Relaxed point defects in In4As3P (Pmm2)

Each is one defect in a periodic cell, named by the atoms that it adds and removes. Nearby atoms may have rearranged, and its site needn't be the most stable one. Unless it was free, the lattice is the bulk crystal's, which may come from another functional.

One P vacancy (As18In24P5, charge +3), relaxed in r2SCAN+rVV10:
47
Lattice="0 8.5309 -6.0316 0 8.5309 6.0316 12.7926 0 0" pbc="T T T"
In 4.345 8.508 -5.996
In 12.706 8.503 -5.991
As 2.131 8.465 -4.575
As 6.453 8.514 -4.502
As 10.594 8.513 -4.502
In 2.133 6.297 -3.053
In 6.443 10.673 -3.051
In 10.62 10.673 -3.053
In 6.42 6.34 -3.04
In 10.626 6.337 -3.043
In 2.136 10.234 -2.714
As 8.53 2.182 -1.49
As 8.524 6.347 -1.486
As 0.009 6.438 -1.521
As 4.249 6.44 -1.512
As 4.332 10.716 -1.489
As 8.532 10.723 -1.495
As 12.731 10.717 -1.493
As 4.332 14.878 -1.485
As 8.527 14.87 -1.492
As 12.722 14.879 -1.487
In 4.731 4.261 -0.247
In 12.324 4.267 -0.248
In 8.532 8.538 -0.079
In 4.355 8.559 0.039
In 12.711 8.557 0.031
In 8.528 4.262 0.095
In 4.27 12.795 0.11
In 8.532 12.795 0.105
In 12.791 12.794 0.109
As 6.464 8.546 1.529
As 10.603 8.549 1.526
As 2.134 8.601 1.45
P 2.133 12.796 1.488
P 6.395 12.799 1.515
P 10.667 12.793 1.517
P 6.432 4.265 1.567
P 10.623 4.266 1.567
In 6.438 6.386 2.982
In 10.615 6.39 2.98
In 6.432 10.722 2.984
In 10.636 10.718 2.99
In 2.129 10.764 2.979
In 2.131 6.834 3.321
As 0.011 10.621 4.517
As 4.258 10.622 4.506
In 8.523 8.523 5.956

One P vacancy (As18In24P5, charge -3), relaxed in r2SCAN+rVV10:
47
Lattice="0 8.5309 -6.0316 0 8.5309 6.0316 12.7926 0 0" pbc="T T T"
In 8.539 8.543 -5.962
As 2.142 8.445 -4.5
As 6.337 8.517 -4.513
As 10.743 8.516 -4.511
In 2.119 10.996 -3.661
In 2.126 6.304 -2.954
In 6.317 6.338 -2.983
In 10.753 6.331 -2.992
In 6.37 10.725 -3.004
In 10.686 10.72 -2.991
As 4.11 10.735 -1.661
As 0.155 10.709 -1.646
As 8.526 2.151 -1.514
As 8.537 6.377 -1.522
As 8.521 10.659 -1.466
As 8.532 14.935 -1.47
As 0.026 2.303 -1.37
As 4.242 2.316 -1.358
As 4.236 6.244 -1.354
As 0.028 6.224 -1.335
In 0.062 8.566 -0.098
In 4.176 8.583 -0.115
In 0.034 12.785 -0.012
In 4.235 12.801 -0.01
In 8.528 4.266 0.065
In 8.52 8.509 0.061
In 8.528 12.797 0.091
In 4.001 4.273 0.65
In 0.262 4.243 0.656
P 6.459 4.269 1.539
P 10.598 4.267 1.544
As 6.317 8.544 1.509
As 10.717 8.542 1.521
As 2.124 8.616 1.543
P 2.134 12.803 1.506
P 6.36 12.799 1.5
P 10.701 12.791 1.496
In 2.143 6.056 2.375
In 6.366 6.342 3.037
In 10.69 6.337 3.035
In 6.315 10.718 3.037
In 10.734 10.72 3.045
In 2.138 10.764 3.069
As 0.154 6.332 4.383
As 4.11 6.35 4.39
In 0.08 8.488 5.912
In 4.205 8.499 5.921

One P vacancy (As18In24P5, charge +1), relaxed in r2SCAN+rVV10:
47
Lattice="0 8.5309 -6.0316 0 8.5309 6.0316 12.7926 0 0" pbc="T T T"
In 8.524 8.531 -6.025
As 6.347 8.495 -4.551
As 2.125 8.494 -4.528
As 10.693 8.499 -4.543
In 6.412 10.668 -3.061
In 10.643 10.683 -3.073
In 2.122 6.296 -3.02
In 6.405 6.349 -3.013
In 10.632 6.348 -3.013
In 2.128 10.512 -2.865
As 4.231 2.192 -1.456
As 8.533 2.177 -1.474
As 0.004 6.435 -1.476
As 4.244 6.443 -1.482
As 8.521 6.413 -1.462
As 4.307 10.75 -1.486
As 8.531 10.694 -1.508
As 12.74 10.759 -1.492
As 8.528 14.916 -1.489
As 0.034 2.217 -1.434
In 4.409 4.335 0.041
In 0.052 8.597 0.029
In 4.238 8.591 0.037
In 8.541 8.576 0.036
In 8.532 4.289 0.072
In 12.705 4.353 0.089
In 8.528 12.807 0.076
In 0 12.881 0.081
In 4.266 12.88 0.076
P 2.134 12.768 1.509
P 6.392 12.818 1.518
P 10.665 12.814 1.518
P 6.431 4.281 1.573
P 10.639 4.294 1.561
As 2.143 8.433 1.58
As 6.395 8.566 1.551
As 10.689 8.57 1.555
In 2.106 5.849 2.574
In 6.378 6.379 3.049
In 2.123 10.677 2.997
In 6.396 10.753 3.03
In 10.677 10.756 3.037
In 10.682 6.383 3.051
As 0.123 6.34 4.417
As 4.129 6.325 4.393
In 0.027 8.49 5.947
In 4.218 8.472 5.937

One P vacancy (As18In24P5, charge -1), relaxed in r2SCAN+rVV10:
47
Lattice="0 8.5309 -6.0316 0 8.5309 6.0316 12.7926 0 0" pbc="T T T"
In 8.463 8.517 -5.969
As 6.261 8.423 -4.511
As 2.159 8.487 -4.493
As 10.661 8.571 -4.515
In 2.524 10.923 -3.446
In 10.657 6.363 -3.062
In 2.16 6.31 -2.963
In 6.458 10.63 -3.01
In 10.745 10.78 -3.035
In 6.304 6.279 -2.913
As 0.265 10.864 -1.762
As 8.528 2.14 -1.488
As 8.531 6.396 -1.491
As 12.77 6.449 -1.495
As 4.312 10.608 -1.492
As 8.606 10.667 -1.488
As 8.456 14.925 -1.489
As 0.08 2.435 -1.269
As 4.181 6.1 -1.261
In 0.102 8.722 -0.172
In 0.034 0.099 -0.011
In 4.228 8.431 -0.01
In 0.026 12.825 0.016
In 4.237 12.765 0.016
In 8.525 4.268 0.054
In 8.594 8.543 0.062
In 8.528 12.795 0.073
In 0.159 4.64 0.446
In 4.097 3.88 0.453
P 6.444 4.182 1.539
P 10.614 4.35 1.536
As 6.397 8.49 1.515
As 2.1 8.577 1.533
As 10.794 8.64 1.524
P 2.131 12.798 1.509
P 6.368 12.803 1.5
P 10.689 12.789 1.502
In 1.735 6.125 2.576
In 6.316 6.281 2.998
In 10.608 6.43 3.027
In 6.405 10.695 2.968
In 2.109 10.75 3.062
In 10.753 10.782 3.12
As 4.007 6.198 4.276
As 12.751 6.453 4.547
As 4.289 10.623 4.524
In 4.158 8.344 5.852

One P vacancy (As18In24P5, charge -2, atomic moments summing to 0.5 μB), relaxed in r2SCAN+rVV10:
47
Lattice="0 8.5309 -6.0316 0 8.5309 6.0316 12.7926 0 0" pbc="T T T"
In 8.502 8.529 -5.962
As 2.149 8.473 -4.496
As 6.299 8.468 -4.512
As 10.701 8.547 -4.509
In 2.304 10.99 -3.569
In 2.133 6.311 -2.962
In 6.308 6.304 -2.952
In 10.702 6.352 -3.02
In 6.403 10.674 -3.004
In 10.705 10.757 -3.012
As 0.198 10.793 -1.701
As 4.19 10.67 -1.589
As 8.532 2.145 -1.497
As 8.528 6.385 -1.504
As 8.555 10.661 -1.475
As 8.503 14.931 -1.479
As 4.266 2.206 -1.426
As -0.001 6.328 -1.405
As 0.055 2.361 -1.323
As 4.205 6.182 -1.313
In 4.205 8.512 -0.061
In 0.081 8.645 -0.138
In 0.028 12.817 0.003
In 4.239 12.77 0.007
In 8.528 4.267 0.062
In 8.556 8.525 0.064
In 8.526 12.796 0.083
In 4.044 4.091 0.542
In 0.223 4.426 0.552
P 6.449 4.221 1.54
P 10.609 4.313 1.541
As 6.357 8.513 1.516
As 2.112 8.592 1.536
As 10.756 8.595 1.522
P 2.132 12.801 1.508
P 6.365 12.792 1.504
P 10.694 12.798 1.5
In 1.963 6.064 2.464
In 6.349 6.305 3.019
In 10.662 6.388 3.034
In 6.363 10.7 3.012
In 2.127 10.753 3.061
In 10.746 10.757 3.079
As 4.071 6.266 4.339
As 0.078 6.397 4.454
In 4.182 8.418 5.886
In 0.055 8.556 5.967

One P vacancy (As18In24P5, charge -4, atomic moments summing to 0.5 μB), relaxed in r2SCAN+rVV10:
47
Lattice="0 8.5309 -6.0316 0 8.5309 6.0316 12.7926 0 0" pbc="T T T"
In 8.538 8.559 -6.002
As 10.712 8.548 -4.511
As 2.145 8.558 -4.466
As 6.364 8.552 -4.515
In 2.118 11.137 -3.532
In 2.131 6.357 -3.005
In 6.33 6.361 -3.008
In 10.737 6.357 -3.006
In 6.355 10.754 -2.999
In 10.701 10.755 -2.996
As 0.125 10.699 -1.581
As 4.137 10.705 -1.591
As 8.528 2.174 -1.522
As 8.533 6.353 -1.522
As 8.526 10.675 -1.48
As 8.527 14.922 -1.48
As 0.017 2.282 -1.422
As 4.24 2.279 -1.412
As 0.024 6.256 -1.4
As 4.246 6.26 -1.412
In 0.064 8.54 -0.072
In 4.181 8.543 -0.077
In 8.519 8.5 0.024
In 0.022 12.801 0.012
In 4.25 12.793 0.016
In 8.531 4.261 0.122
In 8.527 12.798 0.095
In 0.397 4.25 0.54
In 3.865 4.264 0.536
P 6.375 4.262 1.49
P 10.683 4.275 1.498
As 6.345 8.516 1.512
As 10.693 8.51 1.512
P 2.134 12.802 1.513
P 6.378 12.792 1.514
P 10.682 12.8 1.507
As 2.123 8.497 1.574
In 2.147 5.904 2.5
In 6.351 6.309 3.03
In 10.702 6.313 3.039
In 2.131 10.706 3.016
In 6.324 10.697 3.027
In 10.726 10.699 3.017
As 0.129 6.365 4.444
As 4.139 6.361 4.452
In 0.076 8.525 5.952
In 4.209 8.521 5.954

One As vacancy (As17In24P6, charge -3), relaxed in r2SCAN+rVV10:
47
Lattice="0 8.5309 -6.0316 0 8.5309 6.0316 12.7926 0 0" pbc="T T T"
In 0.341 8.515 -5.39
In 3.924 8.539 -5.4
As 6.448 8.535 -4.507
As 10.609 8.534 -4.503
In 2.12 6.643 -3.669
In 2.139 10.416 -3.669
In 6.371 6.364 -3.013
In 10.686 6.361 -3.002
In 6.365 10.704 -3.005
In 10.689 10.699 -3.006
As 0.154 6.382 -1.656
As 4.111 6.407 -1.672
As 0.151 10.659 -1.659
As 4.11 10.677 -1.653
As 8.539 2.183 -1.526
As 8.521 6.336 -1.469
As 8.532 10.731 -1.476
As 8.527 14.88 -1.516
As 0.037 2.007 -1.32
As 4.229 2.024 -1.34
As 0.034 15.055 -1.349
As 4.239 15.065 -1.339
In 0.046 8.521 -0.108
In 4.224 8.535 -0.108
In 0.048 4.308 -0.004
In 4.189 4.322 -0.022
In 8.527 8.533 0.001
In 0.07 12.748 -0.028
In 4.219 12.757 -0.017
In 8.52 4.253 0.147
In 8.542 12.802 0.154
P 6.33 4.285 1.508
P 10.705 4.284 1.521
P 2.124 4.361 1.517
As 2.134 8.538 1.526
As 6.351 8.533 1.503
As 10.709 8.529 1.499
P 2.143 12.707 1.505
P 6.351 12.776 1.518
P 10.732 12.777 1.52
In 6.306 6.356 3.046
In 10.765 10.695 3.048
In 2.139 6.38 3.086
In 10.747 6.36 3.053
In 2.127 10.694 3.087
In 6.308 10.701 3.056
In 8.529 8.533 5.983

One As vacancy (As17In24P6, charge +1), relaxed in r2SCAN+rVV10:
47
Lattice="0 8.5309 -6.0316 0 8.5309 6.0316 12.7926 0 0" pbc="T T T"
In 0.52 8.535 -5.899
In 3.76 8.527 -5.903
As 6.225 8.528 -4.625
As 10.837 8.54 -4.638
In 6.426 6.38 -3.123
In 10.641 6.392 -3.132
In 6.414 10.677 -3.121
In 10.634 10.679 -3.123
In 2.138 6.007 -2.839
In 2.126 11.071 -2.836
As 8.536 6.384 -1.554
As 8.525 10.678 -1.556
As 0.033 2.104 -1.464
As 8.52 2.191 -1.473
As 4.323 6.397 -1.526
As 12.744 6.401 -1.531
As 4.314 10.663 -1.52
As 12.731 10.67 -1.518
As 8.538 14.877 -1.473
As 4.237 14.956 -1.465
As 4.225 2.117 -1.447
As 0.036 14.95 -1.442
In 12.75 4.249 0.032
In 0.024 8.531 0.015
In 4.245 8.527 0.018
In 8.53 8.53 -0.05
In 4.301 12.813 0.038
In 4.316 4.258 0.053
In 8.533 4.317 0.084
In 8.527 12.746 0.078
In 12.745 12.806 0.057
P 2.133 4.321 1.424
P 2.13 12.752 1.438
P 6.401 4.31 1.531
P 10.672 4.311 1.526
As 2.133 8.527 1.543
As 6.408 8.536 1.509
As 10.654 8.528 1.507
P 6.389 12.754 1.521
P 10.655 12.751 1.533
In 2.128 6.332 3.015
In 6.396 6.393 3.045
In 10.686 6.388 3.043
In 2.134 10.722 3.011
In 6.376 10.678 3.041
In 10.661 10.669 3.044
In 8.527 8.533 6.003

One As vacancy (As17In24P6, charge -1), relaxed in r2SCAN+rVV10:
47
Lattice="0 8.5309 -6.0316 0 8.5309 6.0316 12.7926 0 0" pbc="T T T"
In 4.012 8.139 -5.613
In 0.261 8.921 -5.602
As 6.423 8.462 -4.498
As 10.639 8.605 -4.5
In 2.492 6.553 -3.47
In 1.77 10.503 -3.471
In 6.443 6.275 -3.024
In 10.736 6.406 -3.036
In 6.319 10.659 -3.037
In 10.619 10.788 -3.018
As 0.255 6.53 -1.767
As 4.017 10.533 -1.759
As 8.53 2.199 -1.489
As 12.776 2.23 -1.478
As 4.295 6.293 -1.515
As 8.591 6.342 -1.495
As 8.465 10.723 -1.499
As 12.763 10.77 -1.506
As 4.285 14.838 -1.492
As 8.532 14.871 -1.482
As 4.167 1.888 -1.247
As 0.096 15.184 -1.246
In 0.083 4.456 -0.075
In 4.232 8.497 -0.078
In 0.034 8.56 -0.078
In 4.181 12.61 -0.081
In 8.527 8.532 -0.026
In 4.227 4.183 0.076
In 0.034 12.881 0.073
In 8.589 4.289 0.153
In 8.472 12.772 0.153
P 6.395 4.239 1.508
P 2.096 4.333 1.51
P 10.778 4.383 1.528
As 2.132 8.533 1.525
As 6.367 8.541 1.502
As 10.691 8.521 1.503
P 2.163 12.737 1.513
P 6.281 12.681 1.523
P 10.665 12.823 1.514
In 6.402 6.341 2.977
In 10.664 10.716 2.977
In 2.106 6.374 3.071
In 10.769 6.423 3.136
In 6.29 10.64 3.133
In 2.159 10.691 3.072
In 8.529 8.536 5.985

One As vacancy (As17In24P6, charge -2, atomic moments summing to 0.5 μB), relaxed in r2SCAN+rVV10:
47
Lattice="0 8.5309 -6.0316 0 8.5309 6.0316 12.7926 0 0" pbc="T T T"
In 3.955 8.349 -5.51
In 0.322 8.706 -5.487
As 6.433 8.495 -4.5
As 10.628 8.574 -4.497
In 2.282 6.612 -3.583
In 1.977 10.455 -3.572
In 6.398 6.314 -3.018
In 10.705 6.387 -3.019
In 6.346 10.677 -3.023
In 10.663 10.751 -3.01
As 0.193 6.459 -1.706
As 4.074 10.599 -1.701
As 4.185 6.348 -1.608
As 0.077 10.719 -1.592
As 8.53 2.191 -1.505
As 8.549 6.341 -1.483
As 8.505 10.726 -1.49
As 8.535 14.874 -1.497
As 0.012 2.108 -1.388
As 4.26 14.955 -1.409
As 4.195 1.964 -1.297
As 0.067 15.113 -1.299
In 4.23 8.503 -0.092
In 0.039 8.55 -0.093
In 4.21 4.258 0.024
In 0.065 4.379 -0.039
In 8.527 8.533 -0.011
In 4.2 12.683 -0.049
In 0.048 12.811 0.023
In 8.553 4.274 0.151
In 8.508 12.784 0.156
P 6.361 4.262 1.509
P 10.741 4.338 1.523
P 2.114 4.351 1.51
As 2.133 8.536 1.524
As 6.36 8.528 1.505
As 10.699 8.534 1.502
P 2.15 12.72 1.507
P 6.316 12.724 1.519
P 10.698 12.8 1.52
In 6.355 6.342 3.021
In 10.715 10.71 3.022
In 2.124 6.376 3.074
In 10.762 6.398 3.092
In 2.138 10.694 3.076
In 6.297 10.665 3.091
In 8.531 8.535 5.984

One As vacancy (As17In24P6, charge -4, atomic moments summing to 0.5 μB), relaxed in r2SCAN+rVV10:
47
Lattice="0 8.5309 -6.0316 0 8.5309 6.0316 12.7926 0 0" pbc="T T T"
In 8.529 8.53 -6.002
In 0.504 8.518 -5.507
In 3.757 8.533 -5.514
As 6.339 8.53 -4.565
As 10.718 8.54 -4.559
In 2.12 6.752 -3.544
In 2.143 10.294 -3.545
In 6.357 6.396 -3.013
In 10.7 6.398 -3.01
In 6.354 10.667 -3.013
In 10.7 10.672 -3.009
As 0.125 6.376 -1.592
As 4.138 6.385 -1.603
As 0.128 10.688 -1.603
As 4.138 10.687 -1.593
As 8.526 6.354 -1.484
As 8.529 10.715 -1.487
As 0.031 2.038 -1.382
As 4.241 2.041 -1.394
As 0.023 15.033 -1.398
As 4.238 15.03 -1.388
In 0.036 8.536 -0.081
In 4.235 8.532 -0.077
In 0.047 4.282 0.019
In 4.195 4.285 0.007
In 8.528 8.534 0.008
In 0.065 12.783 0.004
In 4.225 12.78 0.012
In 8.519 4.24 0.109
In 8.542 12.82 0.116
P 2.124 4.261 1.538
P 6.354 4.256 1.508
P 10.682 4.254 1.511
As 2.134 8.535 1.541
As 6.368 8.527 1.522
As 10.694 8.536 1.514
P 2.145 12.8 1.53
P 6.377 12.812 1.514
P 10.707 12.809 1.517
In 2.134 6.323 3.044
In 6.314 6.33 3.038
In 10.736 6.338 3.031
In 2.131 10.742 3.046
In 6.322 10.726 3.034
In 10.749 10.725 3.037
As 8.527 6.378 4.51
As 8.535 10.682 4.506

One In vacancy (As18In23P6, charge -3), loosely relaxed in r2SCAN+rVV10:
47
Lattice="0 8.5309 -6.0316 0 8.5309 6.0316 12.7926 0 0" pbc="T T T"
In 4.118 8.531 -5.949
In 8.678 8.534 -5.95
As 1.773 8.523 -4.751
As 11.025 8.539 -4.752
As 6.399 8.535 -4.553
In 2.1 6.474 -3.124
In 10.696 6.484 -3.13
In 2.102 10.576 -3.129
In 10.696 10.587 -3.127
In 6.395 6.366 -3.03
In 6.4 10.703 -3.032
As 4.224 2.148 -1.5
As 8.567 2.157 -1.495
As 0 6.342 -1.499
As 4.234 6.372 -1.519
As 8.56 6.379 -1.524
As 0.003 10.727 -1.503
As 4.236 10.691 -1.522
As 8.561 10.696 -1.521
As 4.229 14.913 -1.495
As 8.569 14.921 -1.5
In 0 4.122 -0.033
In 0.002 8.535 -0.02
In 4.247 8.532 -0.007
In 8.55 8.536 -0.007
In 0.003 12.94 -0.033
In 4.223 4.261 0.085
In 8.573 4.272 0.085
In 4.226 12.797 0.086
In 8.57 12.806 0.082
P 2.094 4.254 1.527
P 6.397 4.281 1.506
P 10.7 4.263 1.53
As 2.131 8.526 1.55
As 6.399 8.536 1.53
As 10.665 8.538 1.549
P 2.097 12.802 1.529
P 6.399 12.788 1.508
P 10.699 12.809 1.524
In 6.397 6.348 3.046
In 6.397 10.72 3.049
In 1.985 6.318 3.071
In 10.821 6.331 3.076
In 1.976 10.731 3.07
In 10.807 10.744 3.067
As 12.784 10.329 4.747
As 0.011 6.741 4.757

One In vacancy (As18In23P6, charge -2, atomic moments summing to 0.5 μB), loosely relaxed in r2SCAN+rVV10:
47
Lattice="0 8.5309 -6.0316 0 8.5309 6.0316 12.7926 0 0" pbc="T T T"
In 8.651 8.53 -5.955
As 1.913 8.537 -4.707
As 10.973 8.524 -4.741
As 6.394 8.534 -4.537
In 2.055 6.397 -3.124
In 10.667 6.469 -3.132
In 10.665 10.583 -3.142
In 2.058 10.667 -3.12
In 6.386 6.351 -3.038
In 6.393 10.714 -3.035
As 4.24 2.171 -1.517
As 8.576 2.157 -1.481
As 4.215 6.385 -1.54
As 8.543 6.369 -1.518
As 12.765 6.364 -1.506
As 4.219 10.684 -1.543
As 8.549 10.699 -1.518
As 12.76 10.713 -1.512
As 4.239 14.897 -1.515
As 8.576 14.917 -1.491
As 0.032 1.854 -1.262
As 0.03 15.217 -1.251
In 4.189 0.003 0.001
In 12.783 4.163 -0.03
In 0.007 8.54 -0.015
In 4.231 8.534 -0.009
In 8.555 8.534 -0.01
In 12.785 12.902 -0.024
In 4.226 4.275 0.077
In 8.578 4.279 0.097
In 4.233 12.791 0.076
In 8.58 12.796 0.091
P 2.091 4.292 1.508
P 6.398 4.287 1.501
P 10.705 4.272 1.542
As 6.398 8.535 1.52
P 2.099 12.774 1.506
P 6.403 12.778 1.5
P 10.706 12.791 1.548
As 2.126 8.53 1.562
As 10.678 8.532 1.563
In 6.411 6.349 3.036
In 6.415 10.717 3.037
In 1.992 6.33 3.082
In 10.816 6.338 3.096
In 1.993 10.733 3.076
In 10.803 10.719 3.091

One interstitial P atom (As18In24P7, charge +1), loosely relaxed in r2SCAN+rVV10:
49
Lattice="0 8.5309 -6.0316 0 8.5309 6.0316 12.7926 0 0" pbc="T T T"
As 10.742 8.447 -4.568
As 6.62 8.358 -4.5
As 2.133 8.623 -4.533
P 7.863 10.165 -3.673
In 10.656 6.269 -3.108
In 2.059 6.438 -3.09
In 2.104 10.788 -3.056
In 5.864 11.459 -3.12
In 10.868 10.606 -3.042
In 6.498 6.236 -2.934
As 4.232 6.492 -1.651
As 4.297 2.226 -1.502
As 12.764 6.343 -1.526
As 8.713 10.387 -1.503
As 0.063 14.859 -1.504
As 8.623 6.148 -1.447
As 0.092 10.668 -1.434
As 4.144 10.8 -1.396
As 4.302 15.036 -1.412
In 4.092 4.422 -0.091
In 8.619 8.271 0.049
In 0.045 8.474 -0.012
In 4.344 8.529 -0.034
In 8.46 12.67 -0.042
In 4.34 0.15 0.101
In 12.788 4.246 0.053
In 12.79 12.784 0.095
In 4.206 12.926 0.149
In 8.512 4.053 0.212
P 6.232 4.726 1.263
P 10.599 12.719 1.422
P 10.704 4.163 1.53
P 2.114 4.34 1.506
As 2.201 8.547 1.488
As 6.46 8.662 1.479
P 6.396 12.809 1.475
As 10.734 8.484 1.556
P 2.098 12.835 1.555
In 10.767 6.263 2.957
In 2.2 6.409 3.02
In 6.364 6.573 3.011
In 2.165 10.714 2.986
In 10.66 10.705 2.987
In 6.429 10.786 3.003
As 8.567 6.198 4.379
As 8.538 10.595 4.534
As 0.02 10.701 4.485
In 8.666 8.323 5.87
In 0.048 8.524 5.934

One interstitial P atom (As18In24P7, charge +3), relaxed in r2SCAN+rVV10:
49
Lattice="0 8.5309 -6.0316 0 8.5309 6.0316 12.7926 0 0" pbc="T T T"
As 2.123 8.541 -4.568
As 6.387 8.502 -4.424
As 10.653 8.489 -4.446
In 2.125 6.34 -3.163
In 6.49 6.287 -3.041
In 10.573 6.285 -3.044
In 2.132 10.61 -2.971
In 6.457 10.681 -2.969
In 10.611 10.668 -2.991
As 4.283 10.743 -1.518
As 12.77 10.726 -1.514
As 8.519 14.857 -1.469
As 8.517 2.079 -1.425
As 0.072 6.329 -1.423
As 4.188 6.331 -1.425
As 8.531 6.317 -1.412
As 8.54 10.667 -1.419
As 12.716 14.84 -1.427
As 4.329 14.854 -1.43
In 8.529 8.502 0.021
In 4.34 8.62 -0.002
In 12.695 8.609 0.004
In 4.313 17.01 0.029
In 8.512 16.974 0.05
In 12.735 17.004 0.019
In 4.428 4.094 0.097
In 12.64 4.089 0.097
In 8.524 4.187 0.101
P 2.137 6.235 0.062
In 4.294 12.769 0.137
In 8.542 12.783 0.121
In 12.776 12.752 0.139
P 2.135 4.398 1.45
As 2.124 8.42 1.517
P 2.14 12.723 1.509
P 6.449 4.22 1.583
P 10.606 4.212 1.572
As 6.417 8.495 1.553
As 10.631 8.485 1.574
P 6.409 12.739 1.558
P 10.662 12.724 1.569
In 6.407 6.32 3.016
In 10.636 6.301 3.023
In 6.443 10.662 3.029
In 10.604 10.653 3.044
In 2.134 10.724 3.066
In 2.124 6.353 3.255
As 4.285 10.592 4.517
As 12.776 10.588 4.513

One interstitial P atom (As18In24P7, charge -1), loosely relaxed in r2SCAN+rVV10:
49
Lattice="0 8.5309 -6.0316 0 8.5309 6.0316 12.7926 0 0" pbc="T T T"
In 0.07 8.687 -5.905
As 10.589 8.661 -4.579
As 6.368 8.505 -4.491
As 2.193 8.391 -4.387
In 10.55 6.443 -3.211
In 6.315 6.341 -2.97
In 6.427 10.648 -2.969
In 10.698 10.742 -2.988
In 2.129 6.239 -2.932
In 2.294 10.584 -2.872
As 12.628 6.564 -1.688
As 8.528 6.344 -1.544
As 8.57 10.676 -1.457
As 0.056 10.773 -1.489
As 4.21 14.821 -1.486
As 8.494 14.92 -1.451
As 0.025 2.339 -1.366
As 4.246 6.189 -1.372
As 4.374 10.576 -1.329
As 12.688 15.02 -1.333
In 8.45 0.067 -0.046
In 12.504 4.611 0.036
In 8.596 8.472 -0.04
In 0.029 8.59 -0.012
In 4.231 17.009 -0.012
In 4.526 3.931 0.062
In 8.519 4.264 0.069
In 4.202 8.37 0.113
In 4.276 12.755 0.13
In 8.534 12.795 0.089
In 12.783 12.841 0.126
P 2.322 3.178 0.97
P 1.918 5.326 0.962
As 6.46 8.405 1.464
As 10.686 8.559 1.536
P 2.131 12.789 1.527
P 6.417 12.816 1.519
P 10.646 12.781 1.526
P 6.488 4.216 1.605
P 10.557 4.318 1.6
As 2.078 8.65 1.633
In 6.491 10.629 2.821
In 6.366 6.322 3.053
In 10.631 6.415 3.059
In 10.745 10.719 3.064
In 2.134 10.8 3.096
In 1.973 6.458 3.15
As 4.422 10.518 4.356
As 8.522 10.723 4.477

One interstitial P atom (As18In24P7, charge -3), loosely relaxed in r2SCAN+rVV10:
49
Lattice="0 8.5309 -6.0316 0 8.5309 6.0316 12.7926 0 0" pbc="T T T"
In 8.501 8.563 -5.974
As 2.119 8.705 -4.653
As 6.405 8.633 -4.403
As 10.631 8.606 -4.438
In 2.144 6.528 -3.23
P 8.59 12.51 -3.198
In 10.545 10.889 -3.058
In 6.456 6.372 -3.006
In 10.595 6.367 -2.996
In 2.138 10.772 -2.988
In 6.629 10.869 -2.953
As 0.072 6.501 -1.663
As 4.205 6.488 -1.639
As 12.734 10.749 -1.502
As 4.352 10.753 -1.517
As 12.74 14.892 -1.467
As 8.516 2.186 -1.448
As 8.52 6.27 -1.378
As 4.25 14.919 -1.422
As 8.493 14.954 -1.387
As 8.59 10.255 -1.111
In 0.309 4.391 -0.163
In 4.038 4.388 -0.111
In 4.356 0.094 -0.016
In 4.345 8.572 -0.036
In 12.682 8.559 -0.028
In 8.528 12.646 -0.024
In 0.007 12.815 0.134
In 4.246 12.801 0.132
In 8.544 4.197 0.287
In 8.513 8.243 0.394
P 11.079 4.269 1.154
P 6.038 4.265 1.262
As 2.124 8.492 1.411
P 6.417 12.82 1.516
P 10.629 12.819 1.521
P 2.147 4.331 1.555
P 2.129 12.809 1.56
As 6.279 8.406 1.732
As 10.752 8.373 1.745
In 2.127 10.628 2.917
In 10.6 6.004 2.983
In 6.373 6.081 3.017
In 2.115 6.401 3.047
In 6.419 10.735 3.001
In 10.617 10.721 2.995
As 0.025 10.72 4.445
As 4.227 10.734 4.455
In 12.683 8.59 5.986

One interstitial P atom (As18In24P7, charge +2, atomic moments summing to 0.5 μB), relaxed in r2SCAN+rVV10:
49
Lattice="0 8.5309 -6.0316 0 8.5309 6.0316 12.7926 0 0" pbc="T T T"
As 6.503 8.538 -4.463
As 10.565 8.545 -4.463
As 2.131 8.585 -4.517
P 8.525 9.801 -3.981
In 2.135 10.786 -3.099
In 6.474 6.299 -2.997
In 10.585 6.3 -3.001
In 2.135 6.402 -3.034
In 6.123 10.891 -2.913
In 10.961 10.878 -2.916
As 4.283 6.421 -1.554
As 12.776 6.409 -1.557
As 8.544 10.56 -1.608
As 4.265 2.237 -1.542
As 12.789 2.238 -1.538
As 12.77 14.948 -1.479
As 4.299 14.953 -1.463
As 8.531 6.187 -1.401
As 0.172 10.713 -1.363
As 4.11 10.718 -1.376
In 4.246 0.104 -0.065
In 0.04 4.331 0.032
In 4.221 4.334 0.025
In 8.522 8.41 -0.049
In 0.01 8.483 0.015
In 4.24 8.497 0.017
In 8.518 12.759 0.052
In 0.018 12.878 0.116
In 4.235 12.872 0.119
In 8.529 4.039 0.227
P 6.318 4.29 1.492
P 10.739 4.282 1.498
P 2.132 4.351 1.508
As 2.126 8.522 1.548
As 6.4 8.571 1.479
As 10.645 8.569 1.481
P 6.399 12.807 1.471
P 10.645 12.808 1.462
P 2.127 12.852 1.545
In 6.334 6.392 2.924
In 10.722 6.388 2.924
In 10.68 10.747 2.948
In 2.128 10.728 2.967
In 6.382 10.74 2.956
In 2.143 6.389 3.067
As 8.529 6.177 4.356
As 8.533 10.685 4.44
In 8.535 8.378 5.646
In 0.018 8.625 5.957
